Relaxed structures from a DFT study of one Ni atom on free-standing monolayer 1H-WS2 with two neighbouring S vacancies in the upper face

They can include metastable forms and reference structures, such as a clean host or a free molecule. Learned potentials proposed many of the starting structures, and made any amorphous part.

A slab (NiS52W27, net moment 2 μB), relaxed in r2SCAN+rVV10:
80
Lattice="14.2655 8.2362 0 -14.2655 8.2362 0 0 0 17" pbc="T T F"
S -0.809 1.417 6.799
S 11.883 6.883 6.924
S 0.779 15.106 6.878
S 2.37 1.414 6.957
S -5.553 4.138 7.042
S -2.397 4.139 6.974
S 0.808 4.126 6.986
S -10.286 6.883 6.978
S -0.794 6.895 7.031
S 0.794 9.622 7.047
S 10.301 9.642 6.982
S -0.792 12.357 6.989
S 2.382 12.354 6.987
S 5.558 12.362 7.041
S 3.969 4.126 7.07
S 7.132 4.138 7.083
S -7.134 6.891 7.057
S -3.971 6.891 7.054
S 2.386 6.871 7.059
S 5.553 6.872 7.082
S 8.722 6.884 7.054
S -8.73 9.641 7.068
S -5.555 9.637 7.078
S -2.383 9.634 7.057
S 3.969 9.614 7.06
S 7.138 9.62 7.058
S -3.96 12.378 7.057
W 13.493 7.878 8.369
W 0.691 2.24 8.466
W -2.301 2.273 8.467
W -0.795 5.021 8.549
W -11.948 7.785 8.471
W 0.787 13.324 8.503
W 3.913 2.286 8.612
W -3.955 5.038 8.592
W 2.364 5.024 8.607
W 5.543 5.043 8.645
W -7.135 5.053 8.609
W 8.735 5.064 8.628
W -8.745 7.797 8.603
W -5.551 7.797 8.629
W -2.375 7.795 8.612
W 0.791 7.788 8.609
W 3.961 7.79 8.633
W 7.151 7.8 8.63
W 10.366 7.821 8.559
W -7.144 10.543 8.643
W 5.553 10.541 8.618
W 8.743 10.544 8.598
W -3.954 10.555 8.628
W -0.786 10.558 8.602
W 2.375 10.553 8.6
W -2.327 13.33 8.565
W 3.942 13.299 8.564
S 2.171 1.288 10.093
S -2.327 4.047 10.097
S 0.727 4.02 10.098
S -0.792 6.838 10.15
S -10.412 6.892 10.105
S 12.085 7.002 10.078
S 10.43 9.636 10.102
S 2.339 12.442 10.118
S -0.746 12.455 10.127
Ni 0.661 15.252 10.143
S -5.534 4.132 10.165
S 3.926 4.106 10.188
S 7.145 4.143 10.201
S -7.158 6.881 10.176
S -3.951 6.861 10.174
S 2.359 6.855 10.18
S 5.556 6.885 10.198
S 8.79 6.914 10.164
S -8.765 9.613 10.183
S -5.543 9.631 10.196
S -2.36 9.636 10.177
S 0.793 9.633 10.166
S 3.955 9.641 10.18
S 7.161 9.638 10.179
S -3.907 12.418 10.164
S 5.523 12.391 10.157

A slab (NiS52W27, net moment 2 μB), relaxed in r2SCAN+rVV10:
80
Lattice="14.2655 8.2362 0 -14.2655 8.2362 0 0 0 17" pbc="T T F"
Ni 0.845 2.34 6.373
S -0.85 1.331 7.206
S 0.773 15.072 7.243
S -11.848 9.556 7.326
S -2.405 4.12 7.401
S 0.797 4.189 7.357
S -10.296 6.86 7.399
S 10.299 9.627 7.416
S -0.777 12.346 7.423
S 2.362 12.334 7.413
S -2.361 15.101 7.357
S -5.558 4.12 7.473
S 3.967 4.102 7.485
S 7.136 4.119 7.511
S -7.137 6.874 7.486
S -3.974 6.878 7.487
S -0.805 6.891 7.462
S 2.388 6.863 7.487
S 5.553 6.855 7.509
S 8.727 6.866 7.483
S -8.725 9.62 7.494
S -5.553 9.62 7.511
S -2.382 9.623 7.492
S 0.79 9.606 7.479
S 3.965 9.598 7.49
S 7.137 9.601 7.488
S 5.558 12.34 7.464
S -3.956 12.361 7.486
W -0.725 16.05 8.793
W 0.684 2.199 8.884
W -2.3 2.257 8.9
W -11.995 7.721 8.862
W 0.799 13.355 8.91
W 3.908 2.263 9.028
W -7.141 5.035 9.038
W -3.96 5.022 9.021
W -0.809 5.01 8.969
W 2.37 5.003 9.025
W -8.755 7.778 9.027
W -2.379 7.785 9.046
W 0.789 7.772 9.038
W 10.374 7.805 8.985
W -0.78 10.546 9.036
W 2.368 10.536 9.03
W 5.55 10.524 9.046
W 8.741 10.525 9.029
W -2.321 13.317 8.992
W 3.934 13.278 8.98
W 5.54 5.021 9.066
W 8.74 5.047 9.057
W -5.557 7.78 9.061
W 3.961 7.775 9.062
W 7.153 7.78 9.058
W -7.146 10.524 9.071
W -3.954 10.542 9.062
S -2.328 4.032 10.524
S 0.724 3.983 10.496
S -10.446 6.872 10.516
S 12.102 6.988 10.492
S -12.118 9.474 10.48
S 10.431 9.616 10.535
S 2.327 12.443 10.535
S -0.725 12.463 10.544
S -5.538 4.114 10.594
S 3.919 4.076 10.605
S 7.142 4.126 10.626
S -3.956 6.844 10.606
S -0.795 6.82 10.579
S 2.359 6.831 10.604
S -7.171 6.863 10.605
S 5.555 6.861 10.624
S 8.796 6.897 10.592
S -8.777 9.592 10.606
S -5.547 9.615 10.627
S -2.359 9.627 10.612
S 0.793 9.617 10.6
S 3.952 9.626 10.61
S 7.158 9.618 10.608
S -3.9 12.407 10.595
S 5.511 12.376 10.582

A slab (NiS52W27, net moment 2 μB), relaxed in r2SCAN+rVV10:
80
Lattice="14.2655 8.2362 0 -14.2655 8.2362 0 0 0 17" pbc="T T F"
Ni 13.409 7.743 6.342
S -0.808 1.437 7.225
S 0.839 15.055 7.225
S 11.816 6.822 7.322
S 2.387 1.379 7.401
S -2.403 4.12 7.435
S 0.815 4.115 7.433
S -10.295 6.885 7.432
S 10.299 9.629 7.432
S -0.777 12.341 7.432
S 2.365 12.332 7.435
S -5.556 4.124 7.5
S 3.97 4.106 7.526
S 7.128 4.116 7.541
S -7.137 6.875 7.516
S -3.973 6.873 7.515
S -0.795 6.875 7.489
S 2.385 6.855 7.516
S 5.548 6.853 7.539
S 8.707 6.863 7.506
S -8.725 9.622 7.526
S -5.557 9.615 7.539
S -2.383 9.613 7.513
S 0.793 9.6 7.5
S 3.966 9.596 7.515
S 7.133 9.602 7.513
S -3.968 12.346 7.506
S 5.555 12.347 7.489
W 13.558 7.828 8.812
W -2.305 2.247 8.924
W 0.714 2.211 8.899
W -11.994 7.75 8.899
W 0.793 13.354 8.924
W -0.793 4.998 9.002
W 10.359 7.811 8.999
W 8.74 10.526 9.05
W -2.322 13.302 8.999
W 3.932 13.288 9.002
W 3.915 2.261 9.064
W -7.142 5.036 9.065
W -3.957 5.02 9.052
W 2.364 5.004 9.061
W 5.541 5.023 9.103
W 8.736 5.044 9.079
W -8.75 7.782 9.061
W -5.555 7.778 9.091
W -2.375 7.777 9.07
W 0.79 7.77 9.065
W 3.958 7.774 9.091
W 7.146 7.781 9.085
W -7.145 10.524 9.103
W -3.955 10.535 9.086
W -0.78 10.543 9.05
W 2.369 10.536 9.052
W 5.547 10.528 9.07
S 2.161 1.248 10.524
S 0.732 3.988 10.544
S -10.446 6.876 10.544
S 12.101 6.987 10.475
S -2.325 4.026 10.552
S -5.539 4.112 10.621
S 3.922 4.081 10.643
S -3.951 6.843 10.634
S -0.791 6.815 10.605
S 2.358 6.836 10.636
S -7.167 6.861 10.636
S 8.792 6.895 10.613
S -8.771 9.593 10.643
S -2.354 9.624 10.632
S 0.791 9.621 10.621
S 3.95 9.63 10.634
S 7.157 9.623 10.632
S 10.428 9.61 10.554
S -3.898 12.403 10.614
S 2.323 12.447 10.552
S 5.506 12.381 10.605
S -0.729 12.462 10.554
S 7.147 4.127 10.658
S 5.553 6.867 10.656
S -5.543 9.612 10.656

A slab (NiS52W27, net moment 2 μB), relaxed in r2SCAN+rVV10:
80
Lattice="14.2655 8.2362 0 -14.2655 8.2362 0 0 0 17" pbc="T T F"
Ni -13.447 8.707 6.492
S -0.958 1.409 6.987
S 0.742 14.935 6.986
S 2.499 1.441 7.144
S 0.805 4.132 7.223
S -10.283 6.865 7.223
S -2.389 15.092 7.172
S -5.564 4.122 7.342
S -2.425 4.133 7.261
S -0.801 6.882 7.322
S 0.79 9.59 7.342
S 10.271 9.632 7.278
S -0.787 12.312 7.278
S 2.369 12.303 7.261
S 5.561 12.335 7.322
S 3.994 4.123 7.36
S -7.133 6.876 7.351
S -3.979 6.878 7.357
S 2.39 6.854 7.351
S 5.561 6.855 7.386
S 8.722 6.863 7.353
S -8.696 9.631 7.36
S -5.547 9.622 7.386
S -2.385 9.61 7.36
S 3.969 9.585 7.357
S 7.132 9.599 7.36
S -7.122 12.359 7.391
S -3.959 12.355 7.353
W 0.69 2.223 8.65
W -11.994 7.719 8.65
W -0.744 16.041 8.564
W -2.324 2.264 8.749
W 0.8 13.325 8.749
W -0.798 4.996 8.82
W 10.379 7.805 8.838
W -2.316 13.319 8.838
W 3.929 13.281 8.82
W -7.147 5.037 8.902
W -3.967 5.024 8.891
W 2.362 4.995 8.881
W 5.551 5.028 8.949
W -8.757 7.781 8.881
W -5.557 7.781 8.934
W -2.378 7.774 8.914
W 0.791 7.762 8.902
W 3.962 7.766 8.934
W 7.155 7.782 8.935
W -10.326 10.509 8.893
W -7.134 10.527 8.949
W -3.947 10.539 8.935
W -0.781 10.53 8.899
W 2.369 10.522 8.891
W 5.545 10.524 8.914
W 8.73 10.529 8.899
W -5.518 13.285 8.931
S 0.721 3.95 10.341
S -10.483 6.883 10.341
S -12.132 9.466 10.26
S -2.121 15.246 10.32
S -2.325 4.029 10.38
S -0.79 6.799 10.439
S 10.432 9.614 10.392
S 2.328 12.441 10.38
S 5.495 12.386 10.439
S -0.722 12.461 10.392
S -5.547 4.119 10.465
S 3.918 4.08 10.476
S -3.957 6.842 10.478
S 2.356 6.816 10.469
S -7.183 6.866 10.469
S 5.558 6.867 10.504
S 8.812 6.903 10.461
S -8.772 9.587 10.476
S -5.538 9.614 10.504
S -2.354 9.616 10.482
S 0.795 9.606 10.465
S 3.949 9.622 10.478
S 7.153 9.623 10.482
S -7.111 12.365 10.508
S -3.88 12.413 10.461

A slab (NiS52W27, net moment 2 μB), relaxed in r2SCAN+rVV10:
80
Lattice="14.2655 8.2362 0 -14.2655 8.2362 0 0 0 17" pbc="T T F"
S 0.806 15.072 6.798
S -0.811 1.368 6.877
S -2.38 15.095 6.923
S -5.553 4.121 7.048
S -2.392 4.131 6.988
S 0.801 4.132 6.978
S -10.306 6.881 6.986
S -0.798 6.878 7.041
S -11.873 9.59 6.957
S 0.79 9.603 7.043
S 10.289 9.617 6.989
S -0.782 12.345 6.982
S 2.369 12.335 6.974
S 5.558 12.346 7.032
S 3.967 4.1 7.068
S 7.132 4.116 7.083
S -7.139 6.876 7.06
S -3.972 6.875 7.061
S 2.384 6.858 7.057
S 5.551 6.852 7.078
S 8.723 6.862 7.058
S -8.725 9.619 7.071
S -5.554 9.618 7.082
S -2.383 9.617 7.058
S 3.966 9.597 7.054
S 7.135 9.601 7.057
S -3.96 12.357 7.055
W -0.713 15.992 8.369
W 0.751 2.241 8.47
W -2.349 2.264 8.503
W -11.997 7.723 8.466
W 3.934 13.282 8.549
W 0.801 13.352 8.466
W -7.142 5.036 8.61
W -3.956 5.025 8.601
W -0.794 5.01 8.564
W 2.363 5.01 8.603
W 5.542 5.023 8.643
W -8.75 7.781 8.608
W -5.555 7.78 8.634
W -2.377 7.783 8.618
W 0.792 7.776 8.61
W 3.96 7.775 8.629
W 7.146 7.779 8.629
W 10.364 7.801 8.565
W -10.347 10.491 8.613
W -7.144 10.524 8.646
W -3.952 10.539 8.631
W -0.78 10.544 8.598
W 2.368 10.537 8.593
W 5.546 10.527 8.612
W 8.734 10.522 8.603
W -5.529 13.278 8.628
W -2.326 13.312 8.559
Ni -0.742 1.191 10.143
S -2.338 4.05 10.119
S 0.746 4.018 10.105
S -10.438 6.865 10.098
S -12.082 9.481 10.093
S 10.397 9.608 10.127
S 2.324 12.443 10.097
S -0.722 12.46 10.102
S -2.176 15.211 10.078
S -5.544 4.115 10.167
S 3.925 4.084 10.183
S 7.143 4.125 10.202
S -3.956 6.849 10.181
S -0.791 6.832 10.157
S 2.363 6.841 10.177
S -7.166 6.861 10.18
S 5.552 6.865 10.196
S 8.784 6.889 10.165
S -8.764 9.593 10.188
S -5.542 9.614 10.199
S -2.355 9.628 10.18
S 0.794 9.623 10.165
S 3.949 9.629 10.174
S 7.148 9.619 10.178
S -3.9 12.401 10.165
S 5.509 12.376 10.15

A slab (NiS52W27, net moment 2 μB), relaxed in r2SCAN+rVV10:
80
Lattice="14.2655 8.2362 0 -14.2655 8.2362 0 0 0 17" pbc="T T F"
S -0.901 1.476 6.834
S 2.503 12.231 6.831
S 2.352 1.404 6.899
S 0.781 4.114 6.933
S -2.458 4.26 6.866
S -10.193 6.826 6.866
S 10.185 9.665 6.898
S -0.845 12.312 6.921
S 5.596 12.323 6.95
S 3.951 4.098 7.031
S -5.573 4.165 6.967
S 2.362 6.829 7.007
S 5.527 6.825 7.027
S -7.103 6.906 6.985
S -3.986 6.946 6.997
S -0.814 6.9 6.984
S 8.666 6.861 6.993
S 11.879 6.917 7.014
S 3.984 9.532 6.975
S -8.731 9.642 7.02
S -2.396 9.639 7.025
S 0.779 9.584 6.986
S 7.105 9.589 6.984
S -5.553 9.668 7.043
S -3.955 12.4 7.034
S 0.831 15.028 6.966
S 7.125 4.131 7.054
W 0.891 13.106 8.347
W 0.67 2.241 8.399
W -2.461 2.449 8.373
W -11.797 7.761 8.376
Ni 12.728 8.418 8.356
W -0.832 5.028 8.497
W -7.136 5.061 8.534
W -3.991 5.098 8.53
W -8.708 7.778 8.529
W 10.223 7.849 8.514
W 2.409 10.474 8.508
W 5.541 10.505 8.539
W 8.68 10.565 8.524
W 3.987 13.241 8.457
W 3.89 2.256 8.561
W 2.332 4.992 8.562
W 5.521 5.019 8.608
W 8.725 5.068 8.6
W 3.946 7.742 8.577
W -5.555 7.821 8.584
W -2.39 7.806 8.573
W 0.78 7.765 8.557
W 7.107 7.776 8.576
W -7.154 10.542 8.608
W -0.784 10.542 8.556
W -3.954 10.574 8.605
W -2.334 13.322 8.558
W 0.127 15.32 9.177
S 0.683 3.992 10.046
S -10.354 6.834 10.025
S 10.334 9.699 10.034
S 2.406 12.35 10.019
S 2.133 1.239 10.053
S -2.395 4.127 10.056
S 3.895 4.069 10.143
S -5.566 4.153 10.097
S -0.805 6.836 10.104
S 2.338 6.821 10.132
S -7.154 6.876 10.121
S -3.973 6.892 10.136
S 8.719 6.916 10.138
S 12.005 7.065 10.081
S -8.78 9.586 10.13
S -2.356 9.641 10.146
S 0.81 9.61 10.103
S 3.96 9.593 10.114
S 7.125 9.631 10.115
S 5.533 12.362 10.072
S -0.701 12.451 10.097
S 7.128 4.134 10.169
S 5.526 6.857 10.156
S -5.551 9.645 10.164
S -3.91 12.432 10.152

A slab (NiS52W27, net moment 2 μB), relaxed in r2SCAN+rVV10:
80
Lattice="14.2655 8.2362 0 -14.2655 8.2362 0 0 0 17" pbc="T T F"
S -0.931 1.502 6.779
S -10.122 6.775 6.821
S 2.346 1.419 6.894
S -2.462 4.273 6.873
S 10.162 9.656 6.911
S 2.448 12.254 6.924
S 0.782 4.111 6.953
S -5.573 4.158 6.982
S -7.07 6.904 6.992
S -0.803 6.91 7.022
S 8.654 6.851 7.038
S 11.863 6.911 7.013
S -3.972 6.96 7.02
S 3.962 9.535 7.04
S 7.09 9.573 7.024
S -8.728 9.663 7.038
S -0.8 12.344 7.014
S 5.594 12.297 6.978
S 0.833 15.047 7.019
S 3.955 4.077 7.079
S 7.121 4.137 7.105
S 2.363 6.818 7.066
S 5.516 6.816 7.087
S 0.786 9.594 7.052
S -5.546 9.686 7.08
S -2.384 9.659 7.072
S -3.943 12.412 7.09
W -11.698 7.748 8.294
Ni 12.721 8.438 8.323
W 0.611 2.21 8.397
W -2.481 2.45 8.365
W -0.833 5.021 8.516
W -7.131 5.058 8.547
W -3.991 5.102 8.543
W -8.683 7.781 8.524
W 10.228 7.845 8.539
W 8.675 10.561 8.547
W 0.891 13.193 8.48
W 3.998 13.237 8.483
W 2.327 4.959 8.604
W 3.939 7.736 8.638
W -5.543 7.826 8.606
W -2.384 7.811 8.608
W 0.781 7.762 8.61
W 7.104 7.769 8.627
W -10.391 10.454 8.58
W -7.155 10.543 8.648
W -0.777 10.549 8.619
W 2.402 10.492 8.582
W 5.539 10.497 8.585
W -2.306 13.342 8.601
W 5.515 5.006 8.667
W 8.722 5.068 8.651
W -3.95 10.582 8.65
W 0.259 15.592 9.226
S -10.319 6.848 10.007
S 10.339 9.703 10.049
S 0.663 3.945 10.061
S -2.404 4.118 10.061
S -5.563 4.155 10.112
S -0.81 6.82 10.139
S -7.145 6.877 10.13
S 12.065 7.119 10.054
S -12.443 9.213 10.126
S -8.793 9.563 10.147
S 2.427 12.382 10.1
S 5.546 12.367 10.1
S 3.876 4.018 10.182
S 7.127 4.126 10.221
S 2.331 6.793 10.181
S 5.523 6.849 10.212
S -3.97 6.888 10.159
S 8.731 6.92 10.181
S -5.55 9.642 10.199
S -2.359 9.639 10.192
S 0.809 9.606 10.167
S 3.961 9.595 10.173
S 7.132 9.631 10.155
S -3.896 12.447 10.195
S -0.707 12.441 10.156

A slab (NiS52W27, net moment 2 μB), relaxed in r2SCAN+rVV10:
80
Lattice="14.2655 8.2362 0 -14.2655 8.2362 0 0 0 17" pbc="T T F"
S -0.821 1.853 6.512
S 0.85 4.223 7.034
S -2.457 4.262 7.017
S 2.362 1.369 7.071
S -10.305 6.868 7.138
S -0.805 6.952 7.111
S 10.286 9.576 7.091
S 2.424 12.298 7.084
S 0.735 15.094 7.134
S -5.574 4.128 7.158
S 3.985 4.112 7.187
S 5.572 6.849 7.219
S -7.153 6.882 7.202
S -4.006 6.917 7.177
S 2.408 6.884 7.167
S 8.733 6.851 7.221
S -8.737 9.617 7.215
S -5.573 9.633 7.235
S -2.407 9.63 7.203
S 0.797 9.612 7.17
S 4 9.584 7.18
S 7.147 9.596 7.19
S -0.85 12.298 7.152
S 5.555 12.35 7.179
S -7.124 12.357 7.246
S -3.958 12.366 7.242
S -2.388 15.075 7.193
Ni 13.367 8.323 7.665
W 0.628 2.335 8.446
W -2.242 2.376 8.413
W -0.801 5.074 8.592
W -11.956 7.779 8.648
W 0.787 13.177 8.622
W 3.886 2.276 8.726
W -7.138 5.038 8.745
W 2.372 5.035 8.703
W -3.978 5.055 8.695
W -2.389 7.788 8.734
W 0.794 7.779 8.716
W 10.351 7.785 8.741
W 2.4 10.504 8.717
W 5.563 10.52 8.75
W 8.762 10.534 8.706
W 3.931 13.275 8.7
W 5.538 5.026 8.786
W 8.733 5.042 8.809
W -8.761 7.777 8.752
W -5.573 7.788 8.776
W 3.975 7.774 8.76
W 7.157 7.782 8.776
W -7.163 10.526 8.801
W -3.971 10.529 8.797
W -0.789 10.51 8.753
W -2.357 13.255 8.817
W -0.295 15.324 9.384
S -2.301 4.049 10.131
S 0.689 4.032 10.14
S 2.08 1.346 10.167
S -0.792 6.824 10.248
S 10.53 9.675 10.154
S 2.349 12.374 10.249
S -5.52 4.112 10.285
S 3.897 4.089 10.308
S -3.958 6.845 10.302
S 2.357 6.84 10.292
S -10.436 6.871 10.265
S -7.173 6.857 10.324
S 5.553 6.867 10.338
S 8.764 6.905 10.337
S -8.809 9.599 10.323
S -2.366 9.592 10.33
S 0.818 9.59 10.294
S 3.974 9.613 10.313
S 7.189 9.635 10.308
S -0.729 12.361 10.333
S 5.521 12.37 10.289
S 7.118 4.123 10.362
S -5.57 9.603 10.358
S -3.953 12.348 10.374
S -2.364 15.103 10.488

A slab (NiS52W27, net moment 2 μB), relaxed in r2SCAN+rVV10:
80
Lattice="14.2655 8.2362 0 -14.2655 8.2362 0 0 0 17" pbc="T T F"
Ni -2.453 2.329 6.382
S -0.761 1.335 7.174
S 0.775 15.073 7.241
S -2.394 4.199 7.33
S 10.234 9.577 7.34
S -2.353 15.103 7.333
S -5.56 4.123 7.442
S 0.812 4.11 7.38
S -10.308 6.878 7.392
S -0.787 6.891 7.441
S -11.888 9.602 7.366
S -0.774 12.346 7.405
S 2.362 12.338 7.398
S 5.55 12.345 7.445
S 3.97 4.099 7.483
S 5.551 6.849 7.495
S 8.72 6.85 7.464
S -7.143 6.88 7.469
S -3.978 6.886 7.466
S 2.387 6.856 7.471
S -8.732 9.621 7.485
S -5.557 9.623 7.496
S -2.38 9.622 7.472
S 0.793 9.608 7.462
S 3.962 9.596 7.473
S 7.124 9.599 7.467
S -7.135 12.351 7.501
S -3.957 12.359 7.47
W 13.533 7.822 8.779
W -2.291 2.246 8.879
W 0.699 2.212 8.855
W -0.782 5.008 8.945
W -12 7.734 8.867
W 0.801 13.351 8.899
W 3.907 2.255 9.026
W -7.142 5.037 9.013
W -3.968 5.023 8.994
W 2.363 5.002 9.011
W -8.756 7.781 9.018
W -5.558 7.783 9.044
W -2.375 7.781 9.023
W 0.793 7.775 9.022
W 3.96 7.772 9.047
W 7.152 7.778 9.039
W 10.375 7.788 8.956
W -3.952 10.54 9.045
W -0.779 10.545 9.018
W 2.369 10.538 9.015
W 5.545 10.526 9.027
W 8.733 10.533 9
W -5.528 13.278 9.043
W -2.318 13.317 8.97
W 3.932 13.285 8.965
W 5.54 5.02 9.06
W -7.148 10.523 9.061
S 2.144 1.241 10.486
S -2.325 4.025 10.48
S 0.727 3.99 10.492
S -10.446 6.873 10.507
S 12.099 6.989 10.47
S 10.435 9.615 10.488
S 2.331 12.443 10.521
S -0.727 12.46 10.527
S -5.538 4.114 10.567
S 3.917 4.079 10.599
S 7.144 4.124 10.618
S -3.953 6.842 10.583
S -0.791 6.817 10.558
S 2.359 6.832 10.59
S -7.168 6.859 10.588
S 5.557 6.865 10.611
S 8.797 6.895 10.573
S -8.774 9.59 10.601
S -5.543 9.614 10.613
S -2.357 9.621 10.592
S 0.794 9.619 10.584
S 3.952 9.626 10.593
S 7.159 9.621 10.585
S -3.895 12.405 10.578
S 5.513 12.379 10.561

A slab (NiS52W27, net moment 2 μB), relaxed in r2SCAN+rVV10:
80
Lattice="14.2655 8.2362 0 -14.2655 8.2362 0 0 0 17" pbc="T T F"
Ni -0.8 3.269 6.529
S -0.833 1.238 6.941
S -2.557 4.157 7.106
S 0.959 4.151 7.108
S 0.788 15.05 7.065
S -10.298 6.87 7.233
S -0.796 6.904 7.237
S -11.864 9.584 7.162
S 10.267 9.609 7.198
S -0.776 12.343 7.247
S 2.365 12.334 7.244
S -2.36 15.082 7.176
S -5.598 4.129 7.297
S 4.007 4.107 7.322
S -7.151 6.881 7.323
S -4.001 6.899 7.299
S 2.413 6.878 7.3
S 5.563 6.856 7.346
S 8.721 6.858 7.311
S -8.724 9.622 7.33
S -5.562 9.628 7.345
S -2.386 9.629 7.308
S 0.796 9.613 7.295
S 3.971 9.604 7.322
S 7.127 9.602 7.318
S 5.545 12.347 7.302
S -3.959 12.359 7.317
S -7.124 12.357 7.352
W -2.327 2.245 8.637
W 0.718 2.192 8.613
W -0.713 16.041 8.599
W -0.793 5.003 8.698
W -11.998 7.731 8.69
W 0.801 13.346 8.74
W -3.991 5.04 8.831
W 2.393 5.019 8.839
W -2.38 7.779 8.845
W 0.794 7.77 8.839
W 10.374 7.805 8.794
W 8.738 10.527 8.844
W -2.318 13.31 8.816
W 3.926 13.285 8.817
W 3.905 2.256 8.854
W -7.157 5.042 8.874
W 5.554 5.027 8.91
W 8.745 5.048 8.894
W -8.761 7.785 8.867
W -5.565 7.788 8.892
W 3.968 7.78 8.892
W 7.157 7.784 8.893
W -7.148 10.529 8.912
W -3.953 10.54 8.891
W -0.78 10.541 8.855
W 2.369 10.535 8.86
W 5.548 10.53 8.883
S -2.315 4.026 10.248
S 0.718 3.979 10.238
S 2.116 1.248 10.294
S 12.111 6.998 10.296
S 10.457 9.628 10.327
S -5.54 4.117 10.416
S 3.918 4.079 10.435
S -3.95 6.847 10.421
S -0.792 6.782 10.351
S 2.355 6.835 10.421
S -10.46 6.882 10.35
S -7.175 6.87 10.443
S 8.81 6.905 10.42
S -8.787 9.599 10.444
S -2.354 9.608 10.427
S 0.789 9.601 10.416
S 3.951 9.628 10.444
S 7.168 9.626 10.438
S -3.891 12.404 10.427
S 2.324 12.439 10.369
S 5.502 12.381 10.421
S -0.726 12.453 10.37
S 7.151 4.129 10.471
S 5.561 6.871 10.463
S -5.544 9.617 10.463

A slab (NiS52W27, net moment 2 μB), relaxed in r2SCAN+rVV10:
80
Lattice="14.2655 8.2362 0 -14.2655 8.2362 0 0 0 17" pbc="T T F"
Ni 11.89 8.67 6.545
S -0.64 1.481 6.872
S -2.338 14.908 7.002
S 0.821 15.056 7.004
S 10.204 9.71 7.109
S 0.846 4.132 7.217
S -2.385 4.152 7.173
S 8.708 6.841 7.245
S -10.288 6.878 7.222
S -11.851 9.608 7.194
S -0.75 12.306 7.226
S 2.38 12.326 7.224
S -5.568 4.149 7.276
S 3.985 4.099 7.321
S 5.553 6.845 7.322
S -7.134 6.882 7.311
S -3.965 6.881 7.303
S -0.78 6.885 7.278
S 2.401 6.855 7.312
S -8.714 9.619 7.325
S -5.548 9.608 7.337
S -2.369 9.606 7.312
S 0.805 9.591 7.3
S 3.968 9.593 7.307
S 7.114 9.606 7.284
S -7.128 12.34 7.328
S -3.957 12.316 7.29
S 5.56 12.348 7.279
W 13.539 7.825 8.462
W -2.28 2.266 8.612
W 0.725 2.219 8.669
W -11.997 7.724 8.679
W 10.376 7.792 8.689
W 0.815 13.355 8.703
W -3.945 5.017 8.821
W -0.78 4.999 8.773
W 7.164 7.778 8.848
W 2.378 10.532 8.849
W 8.723 10.541 8.815
W -2.306 13.28 8.777
W 3.941 13.283 8.795
W -7.139 5.041 8.855
W 2.385 5.005 8.855
W 5.556 5.019 8.892
W -8.747 7.78 8.857
W -5.546 7.773 8.887
W -2.363 7.771 8.865
W 0.805 7.764 8.864
W 3.974 7.772 8.884
W -10.339 10.493 8.862
W -7.133 10.519 8.9
W -3.942 10.523 8.882
W -0.765 10.53 8.853
W 5.551 10.527 8.858
W -5.513 13.275 8.851
S 12.131 7.011 10.177
S 10.458 9.602 10.235
S -2.31 3.988 10.297
S 0.739 3.983 10.32
S -10.45 6.873 10.334
S -12.116 9.47 10.301
S 2.33 12.449 10.344
S -0.711 12.466 10.344
S -5.526 4.109 10.397
S 3.939 4.079 10.439
S -3.94 6.824 10.421
S -0.781 6.799 10.396
S 2.377 6.833 10.433
S -7.162 6.858 10.432
S 5.584 6.868 10.437
S 8.84 6.911 10.354
S -8.761 9.59 10.442
S -2.344 9.613 10.433
S 0.807 9.612 10.423
S 3.963 9.627 10.429
S 7.172 9.614 10.405
S -7.095 12.368 10.444
S -3.883 12.406 10.395
S 5.515 12.377 10.398
S -5.532 9.606 10.455

A slab (NiS52W27, net moment 2 μB), relaxed in r2SCAN+rVV10:
80
Lattice="14.2655 8.2362 0 -14.2655 8.2362 0 0 0 17" pbc="T T F"
Ni 11.97 8.67 6.598
S -0.586 1.491 6.979
S -11.762 9.601 7.009
S -2.342 14.901 6.993
S 0.9 15.058 6.963
S -10.264 6.874 7.132
S 10.257 9.69 7.146
S -2.326 4.139 7.224
S 0.871 4.142 7.173
S 4.047 4.117 7.191
S 8.741 6.849 7.209
S 2.441 6.883 7.248
S -8.658 9.623 7.202
S -7.083 12.341 7.248
S -3.937 12.293 7.227
S -0.711 12.294 7.173
S 2.419 12.337 7.191
S -5.519 4.145 7.276
S -7.097 6.87 7.268
S -3.919 6.86 7.287
S -0.741 6.862 7.263
S 5.598 6.868 7.26
S -5.506 9.587 7.273
S -2.328 9.582 7.27
S 0.849 9.591 7.26
S 4.01 9.617 7.269
S 7.158 9.624 7.269
S 5.586 12.365 7.261
W -0.643 15.974 8.504
W 0.98 2.221 8.621
W -11.913 7.811 8.554
W -2.26 2.27 8.707
W 10.381 7.763 8.693
W -10.314 10.49 8.688
W -2.297 13.24 8.721
W 0.838 13.356 8.66
W -7.112 5.05 8.835
W -3.904 5.019 8.829
W -0.719 5 8.787
W 2.447 5.008 8.761
W 5.6 5.019 8.805
W -8.741 7.807 8.772
W -5.518 7.772 8.845
W -2.32 7.763 8.842
W 0.851 7.765 8.825
W 4.016 7.781 8.828
W 7.192 7.778 8.813
W -7.102 10.52 8.817
W -3.915 10.506 8.826
W -0.729 10.521 8.807
W 2.415 10.542 8.813
W 5.58 10.542 8.835
W 8.757 10.538 8.82
W -5.489 13.263 8.791
W 3.952 13.318 8.764
S -0.519 1.213 10.158
S -2.174 15.124 10.167
S -2.279 4.04 10.341
S 0.91 3.976 10.277
S 3.973 4.033 10.316
S 8.839 6.875 10.328
S -10.485 6.991 10.261
S -8.79 9.613 10.327
S 10.43 9.575 10.275
S -3.87 12.376 10.34
S -0.69 12.448 10.292
S 2.35 12.468 10.309
S -5.505 4.119 10.391
S -3.915 6.845 10.402
S -0.721 6.814 10.383
S 2.436 6.819 10.368
S 5.608 6.85 10.379
S -7.164 6.891 10.378
S -5.52 9.61 10.396
S -2.312 9.615 10.392
S 0.845 9.614 10.383
S 3.994 9.627 10.391
S 7.186 9.61 10.385
S -7.076 12.357 10.371
S 5.527 12.405 10.372
